Relaxed structures: amorphous SiO2/HfO2 with an oxide layer of 50% B and 50% Ba

Each slab has the added oxide between SiO2 below and HfO2 above. Learned potentials melted, quenched and relaxed it. DFT then relaxed only its middle, for up to 12 steps.

A slab (B4Ba4Hf24O106Si24), relaxed in r2SCAN:
162
Lattice="10.5 0 0 0 10.5 0 0 0 29" pbc="T T F"
O 0.076 7.246 5.072
O 2.615 6.814 5.248
O 7.717 6.801 5.601
O 5.443 2.107 5.738
O 3.907 4.44 5.652
O 1.752 9.341 5.713
O 6.523 4.466 5.789
Si 1.427 7.761 5.823
O 3.986 0.092 5.898
O 5.176 6.732 5.89
Si 9.23 7.217 6.001
Si 3.738 6.014 6.08
O 6.92 10.473 6.084
Si 5.208 3.607 6.215
O 9.103 8.836 6.187
Si 5.449 0.635 6.418
Si 6.545 5.991 6.357
Si 2.524 10.424 6.645
O 1.488 1.186 6.871
Si 8.323 10.082 6.854
O 9.539 5.99 7.045
O 9.348 0.839 7.056
O 10.342 3.313 7.085
O 1.266 7.563 7.44
Si 0.108 1.765 7.566
O 3.376 6.123 7.665
O 5.057 3.62 7.832
Si 10.142 4.735 7.866
O 5.37 0.556 8.037
O 6.45 5.825 8.008
O 2.964 9.984 8.164
O 7.96 9.428 8.281
Si 2.001 6.512 8.436
O 1.083 5.178 8.476
Si 5.653 4.68 8.895
Si 4.172 0.146 9.043
O 0.233 1.599 9.182
O 9.329 4.335 9.183
O 3.663 1.572 9.624
O 6.64 3.611 9.655
O 1.869 7.354 9.839
O 9.783 8.264 9.759
Si 8.288 8.95 9.753
O 4.771 5.342 10.085
O 7.102 8.035 10.318
O 4.592 9.731 10.303
Si 0.764 8.389 10.458
O 1.21 9.954 10.464
Si 0.663 0.993 10.617
O 7.781 5.705 10.639
Si 9.025 4.718 10.694
O 8.241 10.203 10.749
Si 3.402 2.073 11.128
Si 6.892 3.219 11.188
O 6.591 1.647 11.328
O 1.781 1.918 11.347
O 8.501 3.419 11.509
O 3.687 3.574 11.466
O 10.217 5.467 11.526
Si 7.158 6.919 11.483
O 10.022 1.025 11.718
Si 4.703 5.061 11.774
Si 7.348 0.351 11.896
Si 4.559 9.944 11.937
O 0.499 7.96 12.021
O 5.756 6.569 12.124
O 4.04 1.007 12.196
O 6 4.061 12.221
Si 9.996 6.779 12.502
O 8.428 7.275 12.528
O 6.14 9.924 12.47
O 3.635 9.02 12.798
O 3.62 5.53 12.87
B 9.585 1.329 13
O 8.245 0.83 13.191
Ba 1.705 3.928 13.496
O 10.331 1.852 13.937
O 10.363 6.313 13.998
Ba 1.787 10.426 14.085
Ba 4.496 7.28 14.536
O 7.02 6.05 14.907
Ba 6.258 1.325 15.032
O 2.76 2.175 15.189
B 7.034 4.729 15.311
Hf 8.929 6.515 15.396
O 8.37 4.26 15.512
O 5.914 4.003 15.586
O 5.571 9.462 15.672
O 2.33 8.723 15.832
O 8.915 8.347 16.013
B 2.668 2.101 16.523
O 9.804 5.873 17.055
O 1.629 1.428 17.195
O 3.709 2.668 17.348
O 4.016 5.416 17.34
O 3.866 0.092 17.544
O 7.375 0.091 17.462
O 7.203 2.713 17.466
Hf 8.874 3.937 17.551
Hf 5.431 3.995 17.643
O 7.203 5.215 17.607
Hf 2.281 9.195 17.638
Hf 5.567 9.44 17.565
Hf 8.833 9.129 17.843
O 0.252 9.819 17.771
O 0.571 4.103 18.095
O 4.136 8.147 18.249
O 6.954 8.08 18.197
O 1.76 7.361 18.537
O 9.292 2.273 18.697
Hf 0.419 1.033 18.928
Hf 0.217 6.168 18.886
Hf 3.659 6.399 18.944
Hf 7.315 1.383 19.033
B 1.553 3.786 18.968
Hf 3.795 1.393 19.072
Hf 7.405 6.43 19.129
O 9.253 7.55 19.073
O 5.464 2.605 19.221
O 5.595 0.064 19.491
O 1.93 2.59 19.453
O 2.089 4.981 19.535
O 8.968 5.007 19.494
O 5.508 5.43 19.494
O 8.981 10.449 19.55
O 2.139 10.462 19.554
O 0.302 1.114 21.192
O 3.792 1.114 21.192
O 7.298 1.109 21.189
O 0.305 6.361 21.173
O 3.788 6.362 21.174
O 7.298 6.356 21.171
O 0.3 3.832 21.385
O 3.8 3.833 21.385
O 7.299 3.827 21.375
O 0.303 9.086 21.375
O 3.798 9.086 21.375
O 7.3 9.082 21.368
Hf 2.05 4.949 21.663
Hf 5.551 4.944 21.659
Hf 9.05 4.943 21.659
Hf 2.05 10.205 21.672
Hf 5.55 10.2 21.667
Hf 9.051 10.199 21.668
Hf 0.3 2.362 22.779
Hf 3.8 2.363 22.778
Hf 7.3 2.36 22.775
Hf 0.302 7.609 22.759
Hf 3.798 7.611 22.76
Hf 7.3 7.608 22.754
O 5.55 1.064 23.145
O 9.05 1.062 23.147
O 2.048 6.317 23.138
O 5.548 6.315 23.125
O 9.051 6.312 23.127
O 2.049 1.067 23.154
O 2.05 3.511 23.198
O 5.553 3.509 23.197
O 9.046 3.507 23.196
O 2.05 8.759 23.191
O 5.552 8.755 23.186
O 9.049 8.752 23.184

A slab (B4Ba4Hf24O106Si24), relaxed in r2SCAN:
162
Lattice="10.5 0 0 0 10.5 0 0 0 29" pbc="T T F"
O 3.533 9.895 5.101
O 1.272 0.677 5.19
O 3.287 2.171 5.157
O 9.991 2.781 5.544
O 3.229 7.18 5.45
Si 2.821 0.724 5.704
O 2.45 4.68 5.668
O 5.011 3.895 5.845
O 9.232 0.253 5.893
Si 0.002 1.269 5.951
O 7.404 2.807 6
Si 3.462 3.5 6.064
Si 3.416 8.642 6.131
Si 2.376 6.126 6.362
Si 8.826 3.444 6.472
O 0.836 6.633 6.524
O 8.62 5.064 6.571
Si 6.089 3.212 6.848
O 1.993 8.897 6.927
O 7.237 9.408 7.019
O 4.726 8.61 7.065
Si 8.752 9.887 7.193
O 3.221 0.674 7.31
O 6.768 6.92 7.264
O 9.786 8.64 7.365
O 0.48 1.343 7.51
Si 0.744 7.982 7.454
O 5.498 1.942 7.67
O 3.233 3.182 7.663
Si 7.53 5.58 7.686
Si 6.188 8.374 7.682
O 6.457 4.384 7.899
O 3.021 6.167 7.877
O 9.069 2.975 8.014
Si 3.953 1.817 8.212
O 8.807 0.345 8.512
Si 9.789 1.639 8.571
O 1.073 7.566 8.985
O 8.303 5.773 9.085
Si 2.554 6.959 9.238
O 6.1 8.511 9.299
O 3.523 8.2 9.596
O 3.937 1.65 9.796
O 10.312 1.702 10.092
Si 4.882 8.576 10.376
O 2.523 5.965 10.483
O 7.865 3.618 10.621
Si 8.198 5.236 10.621
O 4.864 10.057 11
Si 4.685 1.128 11.132
O 6.815 5.916 11.196
O 2.467 3.543 11.388
Si 10.07 0.97 11.543
O 6.102 1.811 11.457
O 9.413 5.694 11.505
Si 2.891 5.08 11.739
O 5.029 7.643 11.659
O 10.011 9.92 11.719
Si 7.471 2.64 11.821
O 8.714 1.666 12.205
O 4.444 5.156 12.17
Si 5.67 6.267 12.271
O 3.607 1.396 12.363
Si 2.282 2.354 12.444
O 0.869 1.584 12.452
Ba 8.945 7.782 12.642
O 1.963 5.478 13.032
O 7.138 3.505 13.15
O 6.232 6.562 13.721
O 2.364 3.02 13.966
Si 1.839 4.558 14.347
B 7.202 3.447 14.495
O 3.21 8.984 14.713
O 0.392 4.353 14.991
B 2.033 8.86 15.105
Ba 4.337 1.249 15.226
O 8.377 3.624 15.232
O 6.382 10.206 15.206
Ba 10.432 1.6 15.327
O 6.154 3.088 15.286
O 9.211 6.801 15.311
O 8.765 9.912 15.323
O 2.809 5.2 15.481
O 0.84 8.671 15.498
Ba 5.413 7.758 15.745
B 7.547 0.005 15.752
Hf 9.546 5.144 16.332
O 2.027 0.596 16.482
Hf 9.463 8.405 16.459
O 7.716 0.948 16.82
Hf 7.266 3.011 17.057
Si 2.418 5.094 17.058
O 7.554 5.125 17.25
O 7.64 8.523 17.34
O 0.913 5.63 17.393
O 4.042 10.087 17.372
B 2.674 10.421 17.417
O 9.541 3.256 17.507
O 2.493 3.524 17.494
O 5.337 2.891 17.848
O 3.45 6.073 17.808
O 9.423 6.732 17.978
O 9.869 9.748 18.043
O 5.791 7.404 18.593
O 2.186 10.043 18.678
Hf 7.524 6.425 18.829
Hf 7.842 9.869 18.842
O 7.542 2.805 19.145
O 6.098 0.131 19.271
Hf 2.311 2.939 19.346
Hf 4.262 9.987 19.407
O 0.792 1.638 19.462
Hf 9.598 2.901 19.454
Hf 0.144 6.191 19.503
Hf 4.433 6.356 19.5
Hf 5.684 3.138 19.703
O 0.863 4.273 19.741
O 6.123 5.093 19.691
Hf 0.412 10.002 19.664
O 0.752 8.02 19.852
O 8.945 0.847 19.981
O 3.642 1.391 20.002
O 3.635 4.41 20.047
O 8.889 4.983 19.958
O 8.246 8.203 19.991
O 3.661 8.151 20.078
O 4.787 2.904 21.669
O 10.04 2.899 21.685
O 4.788 6.406 21.665
O 10.039 6.401 21.685
O 4.786 9.907 21.668
O 10.038 9.897 21.682
O 2.262 2.904 21.866
O 7.513 2.907 21.873
O 2.259 6.404 21.862
O 7.515 6.409 21.874
O 2.259 9.901 21.863
O 7.512 9.91 21.875
Hf 3.379 1.154 22.149
Hf 3.378 4.656 22.149
Hf 3.378 8.154 22.147
Hf 8.63 1.157 22.169
Hf 8.63 4.657 22.169
Hf 8.63 8.16 22.168
Hf 0.799 2.901 23.264
Hf 6.04 2.908 23.256
Hf 0.798 6.402 23.264
Hf 6.04 6.409 23.253
Hf 0.797 9.9 23.262
Hf 6.038 9.909 23.257
O 4.748 1.161 23.625
O 10.007 1.151 23.638
O 10.002 4.649 23.642
O 4.747 4.661 23.623
O 4.747 8.158 23.621
O 10.003 8.157 23.641
O 1.949 1.15 23.681
O 7.19 1.16 23.691
O 1.945 4.655 23.681
O 7.187 4.659 23.686
O 1.946 8.149 23.681
O 7.187 8.16 23.687

A slab (B4Ba4Hf24O106Si24), relaxed in r2SCAN:
162
Lattice="10.5 0 0 0 10.5 0 0 0 29" pbc="T T F"
O 6.418 1.572 5.185
O 6.151 4.342 5.211
O 4.098 6.416 5.186
O 1.29 6.825 5.231
O 9.166 7.465 5.331
O 8.534 3.008 5.358
O 7.341 9.453 5.492
O 0.769 2.7 5.757
Si 6.956 3.012 5.755
O 10.021 4.987 5.82
Si 5.498 5.743 5.819
O 6.619 6.899 5.763
O 4.811 10.078 5.75
Si 6.309 0.128 5.945
Si 2.75 7.057 5.925
Si 10.364 6.546 5.961
Si 7.791 7.989 6.045
O 2.642 0.963 6.215
Si 9.867 3.431 6.166
O 2.774 8.665 6.156
Si 3.431 10.082 6.579
Si 2.055 2.389 6.713
O 3.116 3.634 6.734
O 5.06 5.32 7.325
O 2.64 6.227 7.319
O 6.863 2.955 7.388
O 6.517 0.387 7.53
O 10.346 6.828 7.572
O 9.66 3.035 7.74
Si 3.524 4.917 7.678
O 8.091 8.083 7.653
O 3.594 10.123 8.185
O 1.585 2.335 8.272
Si 6.589 1.735 8.415
Si 9.029 7.041 8.492
O 8.13 5.674 8.666
Si 0.199 2.842 8.982
O 5.19 2.023 9.166
O 3.384 4.613 9.24
O 7.681 1.428 9.567
O 0.152 4.271 9.809
Si 3.41 9.725 9.752
O 5.957 4.539 9.91
O 9.536 7.578 9.937
Si 7.244 5.483 9.995
O 10.357 1.741 10.104
O 4.224 8.337 10.082
O 6.762 6.994 10.335
O 1.933 9.465 10.396
Si 4.434 4.555 10.461
O 3.889 0.457 10.692
Si 4.795 1.773 10.729
O 7.148 9.637 10.883
Si 7.431 0.731 11.022
O 8.252 4.789 11.054
Si 9.855 4.593 11.205
O 4.142 3.167 11.257
O 4.255 5.859 11.382
Si 4.226 7.479 11.492
Si 6.949 8.141 11.473
O 6.101 1.44 11.63
Si 9.758 7.469 11.555
Si 10.12 1.766 11.722
O 10.39 5.982 11.868
O 8.686 1.043 11.965
Si 1.812 9.034 11.979
O 10.108 3.343 12.194
O 2.81 7.747 12.216
O 8.312 7.728 12.247
O 0.282 8.538 12.158
O 5.55 8.014 12.302
O 0.762 1.021 12.472
O 2.324 9.981 13.175
B 1.616 0.717 13.584
O 2.516 1.82 13.867
Ba 1.792 4.769 14.463
O 0.905 0.344 14.812
B 3.501 1.947 14.806
O 9.208 1.348 15.116
O 8.418 7.559 15.054
O 3.876 3.239 15.155
O 9.591 4.471 15.23
O 3.603 6.366 15.219
B 7.171 7.131 15.384
B 10.235 0.5 15.474
O 6.065 7.932 15.491
O 4.128 0.977 15.563
Ba 2.452 8.832 15.76
O 7.016 5.844 15.911
O 0.758 6.705 16.067
Hf 8.762 3.018 16.221
Ba 7.264 10.151 16.164
O 6.818 2.571 16.33
Hf 9.422 6.271 16.281
Hf 5.012 6.32 16.431
O 10.058 10.188 16.585
Hf 4.851 2.531 16.846
O 10.339 2.276 17.324
O 4.745 4.591 17.606
O 4.351 7.737 17.715
O 9.017 4.535 17.845
O 9.033 7.628 17.751
O 3.077 2.561 17.945
O 5.2 0.976 18.283
O 8.259 0.849 18.412
O 1.781 10.075 18.371
Hf 10.364 0.376 18.467
Hf 0.276 3.482 18.833
O 1.694 4.893 18.889
Hf 3.556 4.348 19.248
Hf 3.038 0.964 19.305
O 6.755 6.505 19.376
Ba 1.411 7.536 19.41
O 6.725 9.254 19.392
O 1.078 1.761 19.521
O 6.677 3.06 19.497
Hf 8.321 7.939 19.499
Hf 5.125 7.968 19.496
Hf 6.753 1.061 19.57
Hf 7.833 4.647 19.588
O 9.688 9.502 19.906
O 4.056 6.233 20.029
O 4.059 9.657 20.044
O 9.312 3.137 20.072
O 9.335 6.202 20.099
O 4.015 2.645 20.169
O 2.759 0.965 21.686
O 8.008 0.965 21.689
O 2.759 4.467 21.686
O 8.008 4.466 21.689
O 2.759 7.965 21.686
O 8.009 7.963 21.688
O 0.036 0.962 21.889
O 5.288 0.964 21.884
O 0.036 4.462 21.887
O 5.288 4.463 21.883
O 0.037 7.962 21.886
O 5.287 7.964 21.883
Hf 4.176 2.715 22.169
Hf 9.424 2.711 22.174
Hf 4.175 6.214 22.169
Hf 9.424 6.211 22.174
Hf 4.176 9.715 22.17
Hf 9.426 9.71 22.173
Hf 1.512 0.961 23.273
Hf 6.761 0.963 23.274
Hf 1.512 4.461 23.273
Hf 6.761 4.463 23.274
Hf 1.513 7.96 23.273
Hf 6.76 7.963 23.273
O 2.807 2.714 23.642
O 8.057 2.715 23.647
O 2.808 6.214 23.645
O 8.058 6.214 23.648
O 2.809 9.713 23.643
O 8.058 9.712 23.646
O 0.367 2.712 23.701
O 5.616 2.715 23.697
O 0.368 6.211 23.698
O 5.617 6.214 23.695
O 0.367 9.71 23.699
O 5.616 9.714 23.695

A slab (B4Ba4Hf24O106Si24), relaxed in r2SCAN:
162
Lattice="10.5 0 0 0 10.5 0 0 0 29" pbc="T T F"
O 2.559 4.74 5.22
O 4.433 6.752 5.234
O 5.259 4.156 5.29
O 10.474 4.151 5.557
Si 4.066 5.213 5.668
O 2.59 8.597 5.666
O 5.133 9.379 5.73
O 5.955 1.586 5.774
O 10.284 9.016 5.945
O 7.864 3.404 5.968
Si 4.122 8.143 6.073
Si 6.244 3.152 6.154
Si 1.242 4.993 6.172
O 0.971 6.608 6.203
O 7.634 10.082 6.231
Si 6.064 0.06 6.388
Si 1.165 8.214 6.374
Si 9.262 3.897 6.632
Si 8.955 9.348 6.87
O 3.843 5.244 7.267
O 9.126 5.378 7.274
O 8.441 7.936 7.444
O 5.896 3.523 7.7
O 1.379 4.453 7.723
O 4.256 7.725 7.671
O 9.848 2.943 7.846
O 5.434 0.229 7.888
O 1.408 8.662 7.907
O 6.817 6.023 8.047
Si 8.358 6.497 8.124
O 9.446 10.3 8.084
Si 3.867 6.323 8.461
Si 0.545 3.571 8.821
Si 6.134 4.733 8.761
O 2.511 6.584 9.226
O 1.54 2.412 9.317
Si 1.594 7.908 9.375
O 7.325 9.977 9.383
Si 5.854 0.078 9.456
O 4.916 5.628 9.474
Si 8.85 10.447 9.592
O 8.619 6.336 9.733
O 4.148 3.045 9.839
O 6.712 3.941 10.041
O 0.053 4.508 10.031
O 4.8 9.539 10.093
O 9.034 1.458 10.223
O 0.381 7.2 10.187
Si 2.795 2.336 10.325
O 5.971 1.393 10.418
O 2.226 8.954 10.384
Si 9.975 5.934 10.544
Si 5.561 2.947 10.74
O 9.399 9.459 10.742
O 3.048 0.835 10.774
Si 3.461 9.794 10.951
O 2.322 3.113 11.672
Si 9.234 1.664 11.837
O 9.605 5.649 12.118
O 0.316 1.478 12.184
O 5.345 3.462 12.208
O 7.065 8.953 12.162
Si 8.616 9.369 12.228
O 8.835 3.165 12.335
Ba 6.757 6.503 12.296
O 4.176 7.176 12.363
O 3.727 9.535 12.522
O 8.435 0.514 12.621
Si 1.367 2.483 12.828
Si 9.631 4.338 13.149
B 4.019 8.278 13.113
Ba 3.466 4.946 13.223
O 9.476 8.52 13.227
O 0.682 3.864 13.364
O 2.276 1.837 13.953
Ba 5.98 0.136 14.073
O 4.211 8.346 14.45
O 9.088 4.669 14.618
O 6.936 7.293 14.841
O 4.68 2.532 14.894
O 8.714 1.767 15.099
Si 3.201 1.94 15.28
O 4.541 5.615 15.475
Ba 9.399 7.85 15.582
B 8.99 0.537 15.669
Hf 5.4 7.53 15.874
O 10.237 0.115 16.009
O 3.326 0.55 16.011
O 7.922 10.207 15.96
O 2.736 3.251 16.195
Hf 8.929 3.354 16.258
Hf 4.923 3.955 16.371
O 6.946 4.093 16.51
O 5.647 9.41 16.655
O 0.349 2.817 16.751
B 1.694 3.144 17.316
O 8.59 1.505 17.75
Hf 0.272 0.888 17.85
O 5.401 1.405 17.792
O 8.52 6.645 17.834
O 5.67 6.668 17.772
Hf 6.916 10.48 17.783
O 2.027 1.89 18.009
O 1.507 7.463 18
O 1.691 9.852 18.018
Hf 3.555 0.319 18.058
O 1.725 4.346 18.086
O 8.952 4.054 18.209
B 0.979 8.69 18.203
O 4.845 4.044 18.329
Hf 7.171 5.194 18.328
O 10.134 8.964 18.473
O 4.218 9.162 18.88
O 7.176 8.939 19.032
Hf 1.754 5.887 19.226
Hf 8.809 7.699 19.449
Hf 5.254 7.678 19.474
Hf 5.331 2.525 19.561
Hf 8.633 2.528 19.557
O 6.99 3.739 19.744
O 7.018 1.201 19.816
O 10.308 1.376 19.759
O 3.607 6.455 19.85
O 3.765 1.283 19.851
O 10.436 6.416 19.911
O 7.063 6.502 19.95
O 1.782 4.758 21.512
O 5.284 4.759 21.513
O 8.785 4.758 21.511
O 1.784 10.007 21.514
O 5.282 10.008 21.514
O 8.786 10.008 21.515
O 1.784 2.033 21.706
O 5.284 2.034 21.708
O 8.781 2.034 21.706
O 1.783 7.285 21.704
O 5.284 7.285 21.707
O 8.783 7.284 21.706
Hf 0.032 0.918 21.996
Hf 3.533 0.918 21.997
Hf 7.032 0.919 21.997
Hf 0.032 6.169 21.995
Hf 3.533 6.169 21.995
Hf 7.033 6.169 21.995
Hf 1.784 3.504 23.095
Hf 5.284 3.505 23.096
Hf 8.783 3.505 23.096
Hf 1.784 8.754 23.096
Hf 5.284 8.755 23.098
Hf 8.785 8.754 23.098
O 0.033 2.357 23.519
O 3.533 2.357 23.522
O 7.033 2.357 23.524
O 0.032 4.799 23.469
O 3.532 4.799 23.469
O 7.035 4.798 23.469
O 0.034 7.606 23.52
O 3.532 7.607 23.521
O 7.034 7.606 23.523
O 0.034 10.049 23.471
O 3.533 10.048 23.472
O 7.033 10.047 23.471

A slab (B4Ba4Hf24O106Si24), relaxed in r2SCAN:
162
Lattice="10.5 0 0 0 10.5 0 0 0 29" pbc="T T F"
O 8.712 0.802 5.249
O 3.571 0.845 5.416
O 0.924 1.578 5.363
O 3.072 6.178 5.404
O 9.361 3.34 5.491
O 2.744 3.464 5.504
O 6.132 10.405 5.647
O 8.337 8.736 5.69
Si 9.87 1.815 5.828
O 0.664 5.128 5.812
Si 2.43 1.911 5.933
O 8.807 6.131 5.9
O 4.128 8.732 5.874
Si 7.721 10.218 5.992
Si 2.249 4.91 6.053
Si 9.651 4.77 6.234
Si 4.583 10.281 6.174
Si 3.612 7.319 6.461
Si 8.448 7.494 6.73
O 4.711 6.505 7.339
O 9.931 1.533 7.432
O 7.008 7.413 7.424
O 2.352 7.602 7.47
O 2.51 1.845 7.56
O 7.852 10.403 7.605
O 2.392 4.998 7.678
O 4.439 0.126 7.776
O 9.295 4.494 7.807
O 9.434 7.773 8.008
O 7.606 2.42 8.101
O 6.715 4.896 8.189
Si 6.062 6.389 8.199
Si 8.604 1.15 8.286
Si 2.115 6.365 8.509
Si 3.667 1.329 8.578
Si 7.96 3.932 8.559
O 4.771 2.489 8.954
O 0.645 6.299 9.118
Si 9.988 7.372 9.435
O 5.806 6.843 9.724
O 8.919 0.846 9.833
O 3.058 6.46 9.82
O 2.967 0.822 9.984
O 2.979 3.771 10.134
O 8.236 3.836 10.144
O 8.793 6.595 10.216
O 0.017 8.587 10.312
Si 4.516 3.294 10.35
O 0.347 3.958 10.601
O 5.46 4.491 10.855
Si 1.806 3.847 11.239
Si 5.656 6.112 11.15
Si 9.382 3.743 11.262
Si 2.787 6.594 11.414
Si 9.024 0.743 11.459
Si 3.018 1.298 11.547
O 4.453 2.169 11.587
Si 8.6 6.509 11.823
O 1.817 7.787 11.764
O 9.399 2.304 11.989
O 1.911 2.409 12.014
O 6.979 6.411 12.023
O 4.339 6.625 11.982
Si 0.322 8.667 11.994
O 10.276 10.316 11.959
O 2.169 5.19 12.103
O 7.745 0.36 12.318
O 9.134 4.995 12.292
O 9.603 7.594 12.489
O 3.075 0.11 12.627
O 0.98 9.056 13.564
Ba 5.83 0.984 13.72
Si 2.329 9.86 13.955
O 7.776 7.32 14.504
O 3.539 8.864 14.455
O 7.546 3.008 14.584
Ba 9.587 0.709 14.685
O 1.826 0.51 14.945
O 5.379 7.411 14.892
Ba 9.019 5.197 15.012
B 4.787 8.647 15.032
Ba 3.696 5.249 15.098
B 6.787 7.373 15.341
B 6.601 3.475 15.419
O 2.435 3.13 15.58
O 5.501 9.606 15.689
O 5.577 2.599 15.806
B 1.216 3.648 15.845
O 6.526 4.794 15.896
O 1.061 5.04 15.986
O 0.222 2.718 16.083
O 6.952 7.365 16.743
Hf 1.765 1.39 16.846
O 10.162 0.083 17.274
O 2.531 9.99 17.266
O 4.415 4.473 17.54
O 9.314 4.699 17.564
O 10.001 7.58 17.742
O 7.46 1.286 17.818
Hf 5.633 2.224 17.789
Hf 6.027 5.684 17.791
O 4.745 7.401 17.768
Hf 5.88 9.101 17.759
O 3.328 2.167 17.855
Hf 0.538 5.714 17.922
O 5 0.345 17.953
O 1.968 7.213 18.079
Hf 0.956 9.147 18.22
O 6.729 3.797 18.566
O 7.59 9.242 18.784
Hf 8.954 0.563 18.868
O 1.405 0.967 18.902
O 1.663 4.415 18.863
Hf 3.324 0.422 19.248
Hf 3.475 3.924 19.225
O 7.368 6.141 19.234
Hf 8.555 4.168 19.283
Hf 8.719 7.618 19.284
Hf 3.486 7.551 19.353
O 9.446 2.36 19.635
O 4.78 9.136 19.685
O 4.658 2.255 19.803
O 4.479 5.722 19.762
O 9.945 5.824 19.782
O 2.247 9.155 19.765
O 9.978 9.312 19.753
O 3.472 0.525 21.424
O 8.725 0.519 21.423
O 3.473 4.012 21.415
O 8.727 4.031 21.415
O 3.478 7.502 21.421
O 8.73 7.53 21.413
O 0.751 0.521 21.629
O 5.997 0.523 21.618
O 0.75 4.024 21.616
O 6.002 4.021 21.602
O 0.757 7.524 21.613
O 6.003 7.518 21.604
Hf 4.881 2.273 21.905
Hf 10.138 2.274 21.907
Hf 4.882 5.768 21.899
Hf 10.138 5.776 21.9
Hf 4.889 9.267 21.902
Hf 10.138 9.271 21.912
Hf 2.222 0.519 23.012
Hf 7.469 0.523 23.003
Hf 2.222 4.02 23.004
Hf 7.466 4.026 22.995
Hf 2.221 7.516 23.006
Hf 7.471 7.521 22.995
O 1.071 2.274 23.437
O 3.512 2.273 23.381
O 6.319 2.279 23.428
O 8.758 2.28 23.369
O 1.068 5.774 23.433
O 3.511 5.759 23.375
O 6.317 5.772 23.424
O 8.758 5.78 23.366
O 1.073 9.266 23.442
O 3.513 9.263 23.369
O 6.322 9.269 23.427
O 8.761 9.272 23.378

A slab (B4Ba4Hf24O106Si24), relaxed in r2SCAN:
162
Lattice="10.5 0 0 0 10.5 0 0 0 29" pbc="T T F"
O 4.519 5.859 5.113
O 4.384 8.617 5.215
O 6.736 7.377 5.252
O 4.951 3.143 5.448
O 5.227 0.574 5.65
O 8.844 5.83 5.59
Si 5.155 7.275 5.636
O 8.979 3.137 5.789
O 2.621 10.382 5.902
O 0.638 4.596 6.047
Si 4.517 4.554 6.104
Si 4.161 9.939 6.121
Si 8.043 7.101 6.187
O 9.036 8.365 6.249
O 8.569 0.456 6.295
Si 9.541 4.578 6.306
O 1.422 2.11 6.357
Si 5.426 1.963 6.465
Si 8.461 1.982 6.811
O 3.075 4.313 6.797
Si 1.598 0.597 6.938
Si 1.624 3.633 6.911
O 6.899 2.22 7.03
Si 9.264 9.726 7.085
O 0.322 10.137 7.13
O 5.689 4.797 7.211
O 5.017 7.252 7.262
O 7.51 6.721 7.684
O 4.508 1.939 7.818
O 4.37 9.854 7.761
O 9.303 4.631 7.939
Si 6.006 6.187 7.983
O 9.339 2.092 8.192
O 2.257 0.732 8.416
O 1.1 3.578 8.464
Si 3.866 0.668 8.602
O 8.564 9.489 8.553
Si 10.008 3.449 8.824
O 5.771 6.321 9.567
Si 8.87 8.888 10.029
O 4.224 0.573 10.18
O 7.992 7.562 10.309
O 10.402 8.448 10.335
O 9.656 3.526 10.377
Si 6.472 7.23 10.717
O 2.117 9.689 10.805
O 8.512 10.123 11.036
O 3.281 3.71 11.177
O 5.886 8.675 11.173
Si 3.279 0.101 11.441
Si 0.869 8.986 11.528
B 9.392 0.288 11.838
Si 9.782 3.082 11.934
O 6.281 6.232 11.975
O 9.149 1.598 12.148
O 2.692 1.355 12.214
Si 2.43 2.973 12.26
Ba 5.523 3.686 12.261
O 0.001 10.141 12.332
O 0.811 3.08 12.367
O 1.482 7.874 12.512
O 4.046 9.712 12.57
Si 5.603 9.296 12.665
O 8.844 4.072 12.823
O 6.348 0.169 13.125
O 0.242 5.728 13.208
Si 6.57 6.618 13.563
O 8.193 6.562 13.585
O 3.054 3.422 13.725
O 6.04 8.157 13.739
Si 9.274 5.356 13.786
Si 1.125 6.947 13.798
B 6.077 0.975 14.239
O 6.357 2.256 14.273
O 5.827 5.572 14.468
O 0 7.723 14.695
O 2.325 6.484 14.771
O 1.435 9.538 15.124
Si 2.635 3.081 15.26
O 9.261 4.975 15.326
O 5.438 0.324 15.354
B 0.303 8.835 15.405
O 2.632 1.464 15.456
O 1.15 3.641 15.598
Ba 10.265 1.335 15.958
Hf 2.996 10.135 16.227
O 3.753 3.736 16.266
Ba 6.669 3.966 16.299
O 4.001 8.369 16.26
O 9.991 9.232 16.43
Hf 3.287 6.558 16.547
B 5.55 0.827 16.654
Hf 0.019 4.771 16.971
O 6.566 1.449 17.222
O 9.202 3.304 17.209
O 4.503 0.483 17.52
O 9.749 6.582 17.545
Ba 6.398 8.388 17.537
O 2.072 5.071 17.725
O 4.967 6.048 17.719
O 1.947 7.457 17.79
O 1.807 10.119 17.817
O 1.64 2.306 18.065
Hf 0.245 8.538 18.218
O 9.074 1.015 18.338
Hf 3.271 3.41 18.277
O 5.301 3.34 18.667
O 8.747 8.481 18.854
Hf 8.965 2.988 19.149
O 7.547 4.675 19.102
O 10.204 4.657 19.163
Hf 5.573 1.313 19.289
Hf 8.863 6.309 19.404
O 6.603 10.096 19.373
Hf 1.573 0.897 19.471
Hf 5.53 5.368 19.55
Hf 2.099 6.181 19.551
O 3.545 1.716 19.843
O 3.49 4.668 19.837
O 0.196 9.88 19.767
Hf 8.594 10.311 19.75
O 6.912 6.959 19.902
O 0.265 7.183 19.971
O 3.626 7.267 20.016
O 0.073 2.108 20.122
O 7.3 2.062 20.062
O 1.865 6.02 21.627
O 5.358 6.016 21.631
O 8.857 6.017 21.628
O 1.868 0.764 21.652
O 5.361 0.762 21.653
O 8.855 0.762 21.654
O 1.865 3.291 21.837
O 5.36 3.289 21.848
O 8.861 3.288 21.843
O 1.867 8.547 21.825
O 5.37 8.545 21.828
O 8.865 8.546 21.826
Hf 0.113 2.176 22.135
Hf 3.612 2.173 22.139
Hf 7.11 2.175 22.14
Hf 0.116 7.431 22.106
Hf 3.617 7.428 22.107
Hf 7.115 7.427 22.11
Hf 1.864 4.769 23.216
Hf 5.361 4.769 23.223
Hf 8.862 4.769 23.218
Hf 1.868 10.007 23.23
Hf 5.368 10.007 23.232
Hf 8.865 10.006 23.231
O 0.115 0.802 23.605
O 3.614 0.801 23.614
O 7.11 0.803 23.615
O 0.112 6.061 23.577
O 3.61 6.06 23.585
O 7.11 6.061 23.586
O 0.117 8.858 23.644
O 3.618 8.857 23.644
O 7.119 8.858 23.649
O 0.115 3.621 23.652
O 3.609 3.619 23.66
O 7.113 3.621 23.658
